Relaxed surfaces of C3MgY6S4 (R-3m)

Miller indices refer to the conventional cell with roughly a = 3.7 Å, c = 66.1 Å. A slab's termination, or an adsorbate's site, needn't be the most stable one. Unless it was free, the lattice is the bulk crystal's, which may come from another functional.

A (0 1 -1 14) slab (12 C, 4 Mg, 16 S and 24 Y atoms), relaxed in r2SCAN:
56
Lattice="3.7169 0 0 0 26.7036 0 0 0 23.6064" pbc="T T F"
S 1.858 7.039 7.671
S 1.858 14.721 7.713
S 1.858 18.373 7.669
S 1.858 26.063 7.652
Y 0 4.842 7.791
Y 0 12.506 7.842
Y 0 23.868 7.779
Mg 0 16.554 7.909
Y 0 1.486 7.992
C 1.858 3.23 8.003
Y 0 9.161 8.018
C 1.858 10.907 8.042
Y 0 20.515 7.981
C 1.858 22.255 7.992
Y 1.858 3.071 10.372
Y 1.858 10.749 10.406
Mg 1.858 14.699 10.358
S 0 16.512 10.409
Y 1.858 22.096 10.361
C 0 1.332 10.464
S 0 5.209 10.464
C 0 9.012 10.49
S 0 12.912 10.538
C 0 20.357 10.453
S 0 24.237 10.452
Y 1.858 7.335 10.595
Y 1.858 18.682 10.564
Y 1.858 26.362 10.577
Y 0 1.235 13.03
Y 0 8.915 13.042
Y 0 20.262 13.011
S 1.858 14.686 13.068
C 1.858 18.585 13.116
S 1.858 22.388 13.142
C 1.858 26.265 13.142
S 1.858 3.361 13.155
Y 0 5.501 13.245
C 1.858 7.24 13.153
S 1.858 11.085 13.198
Mg 0 12.898 13.248
Y 0 16.849 13.2
Y 0 24.527 13.234
C 0 5.342 15.615
Y 1.858 7.083 15.625
C 0 16.691 15.564
Y 1.858 18.436 15.589
C 0 24.367 15.604
Y 1.858 26.112 15.615
Mg 1.858 11.043 15.698
Y 1.858 3.729 15.827
Y 1.858 15.092 15.764
Y 1.858 22.756 15.815
S 0 9.224 15.937
S 0 12.877 15.893
S 0 20.559 15.936
S 0 1.534 15.954

A (0 1 -1 11) slab (24 C, 8 Mg, 32 S and 48 Y atoms), relaxed in r2SCAN:
112
Lattice="7.4339 0 0 1.8585 25.0346 0 0 0 26.6551" pbc="T T F"
S 3.691 2.107 7.723
S 7.461 2.107 7.723
Mg 5.576 3.432 7.874
Y 5.576 0.038 8.13
Y 1.859 0.062 8.132
S 1.86 19.714 8.568
S 5.574 19.714 8.568
C 1.867 23.52 8.557
C 5.568 23.52 8.557
Y 3.717 21.842 8.71
Y 7.434 21.828 8.715
Y 3.717 17.587 8.899
Y 7.434 17.585 8.896
S 1.859 12.154 9.294
S 5.576 12.155 9.294
C 1.858 16.007 9.273
C 5.576 16.007 9.273
Y 3.717 14.287 9.432
Y 7.434 14.287 9.433
Y 3.72 10.016 9.645
Y 7.431 10.016 9.645
S 5.576 4.576 9.98
C 1.859 8.431 10.024
C 5.576 8.43 10.013
S 1.859 4.582 10.124
Y 3.692 6.726 10.195
Y 7.46 6.727 10.195
Mg 3.614 2.678 10.315
Mg 7.537 2.678 10.315
S 5.576 0.878 10.737
S 1.859 0.843 10.753
Y 1.849 23.716 10.907
Y 5.585 23.716 10.907
C 3.717 21.993 11.214
C 7.434 21.992 11.19
S 3.717 18.227 11.526
S 7.434 18.227 11.524
Y 1.858 20.347 11.462
Y 5.576 20.347 11.462
Y 1.859 16.103 11.642
Y 5.575 16.103 11.641
C 3.717 14.391 11.911
C 7.434 14.39 11.911
Y 1.858 12.744 12.192
Y 5.575 12.745 12.192
S 3.718 10.632 12.27
S 7.433 10.632 12.27
Y 1.859 8.51 12.403
Y 5.575 8.499 12.391
C 3.721 6.791 12.646
C 7.43 6.791 12.646
Y 1.858 5.11 12.934
S 3.722 2.951 12.971
S 7.429 2.951 12.971
Y 5.575 5.113 12.97
Mg 1.859 1.132 13.35
Mg 5.575 1.138 13.305
Y 3.717 22.192 13.685
Y 7.434 22.195 13.721
S 1.863 24.354 13.684
S 5.571 24.354 13.684
C 1.862 20.514 14.009
C 5.571 20.514 14.009
Y 3.717 18.806 14.264
Y 7.434 18.795 14.252
S 1.859 16.673 14.385
S 5.575 16.673 14.385
Y 3.717 14.56 14.463
Y 7.434 14.561 14.463
C 1.858 12.914 14.744
C 5.575 12.914 14.744
Y 3.717 11.202 15.014
Y 7.433 11.202 15.014
S 1.858 9.078 15.131
S 5.575 9.078 15.129
Y 3.716 6.958 15.193
Y 7.434 6.958 15.193
C 5.575 5.312 15.441
C 1.858 5.313 15.465
Y 3.707 3.589 15.748
Y 7.443 3.589 15.748
S 1.858 1.392 15.918
S 5.575 1.427 15.902
Mg 5.678 24.627 16.34
Mg 9.189 24.627 16.34
Y 1.833 20.578 16.46
Y 5.601 20.579 16.46
S 7.434 22.723 16.531
C 3.717 18.875 16.642
C 7.433 18.874 16.631
S 3.717 22.729 16.675
Y 1.861 17.289 17.01
Y 5.573 17.289 17.01
Y 1.858 13.018 17.222
Y 5.575 13.018 17.223
C 3.716 11.298 17.382
C 7.434 11.298 17.382
S 3.717 15.15 17.361
S 7.434 15.151 17.361
Y 1.858 9.72 17.759
Y 5.575 9.718 17.756
Y 1.858 5.477 17.94
Y 5.575 5.463 17.945
C 3.724 3.785 18.098
C 7.426 3.785 18.098
S 3.718 7.591 18.087
S 7.433 7.591 18.087
Y 1.858 2.232 18.525
Y 5.575 2.208 18.523
Mg 3.716 23.873 18.782
S 3.743 0.163 18.932
S 7.407 0.163 18.932
